Relaxed point defects in La6TeO12 (R-3)

Each is one defect in a periodic cell, named by the atoms that it adds and removes. Nearby atoms may have rearranged, and its site needn't be the most stable one. Unless it was free, the lattice is the bulk crystal's, which may come from another functional.

Te in place of one La atom (La17O36Te4, charge +2, atomic moments summing to 0.8 μB), loosely relaxed in r2SCAN:
57
Lattice="0 0 9.9281 5.1769 8.9666 0 -5.1769 8.9666 0" pbc="T T T"
La 1.548 7.833 0.121
La 0.816 3.741 0.166
La -2.382 6.376 0.158
O 2.178 5.657 0.717
O -0.791 8.02 0.68
O -1.386 4.256 0.76
O 3.572 9.373 1.037
O -4.101 10.196 1.038
O 0.483 16.361 1.066
O 1.6 11.568 2.226
O -1.158 10.717 2.27
O -0.522 13.505 2.27
O -2.199 6.33 2.608
O 1.386 7.745 2.584
O 0.773 3.884 2.651
La 2.367 5.577 3.132
La -0.842 8.258 3.123
La -1.588 4.187 3.188
Te -0.003 11.932 3.308
La 2.778 9.36 3.381
La -3.563 10.837 3.437
La 0.8 15.674 3.469
O 3.77 7.312 4.038
O -3.038 8.694 4.053
O 0.551 10.354 4.353
O -1.632 12.237 4.393
O 1.107 13.148 4.36
O -0.979 2.168 4.462
O -1.129 4.942 5.522
O 1.628 5.639 5.558
O -0.442 7.656 5.56
O 0.819 15.817 5.896
O 3.398 9.335 6.129
O -4.158 10.577 6.088
Te -0.885 1.999 6.402
La 3.658 7.004 6.483
La -2.793 8.466 6.483
Te 0.012 6.04 6.61
La 0.765 9.638 6.748
La 1.623 13.791 6.742
La -2.481 12.388 6.819
O 2.508 11.568 7.12
O -1.396 10.243 7.233
O -0.812 13.918 7.305
O 1.162 7.302 7.612
O -1.606 6.444 7.665
O 0.539 4.579 7.758
O -0.516 1.526 8.754
O 4.06 7.696 8.89
O -3.553 8.582 8.875
O 0.819 9.968 9.1
O 1.406 13.599 9.127
O -2.2 12.262 9.2
La -1.545 10.092 9.718
La 2.447 11.534 9.752
La -0.817 14.156 9.759
Te 0.006 17.904 9.9
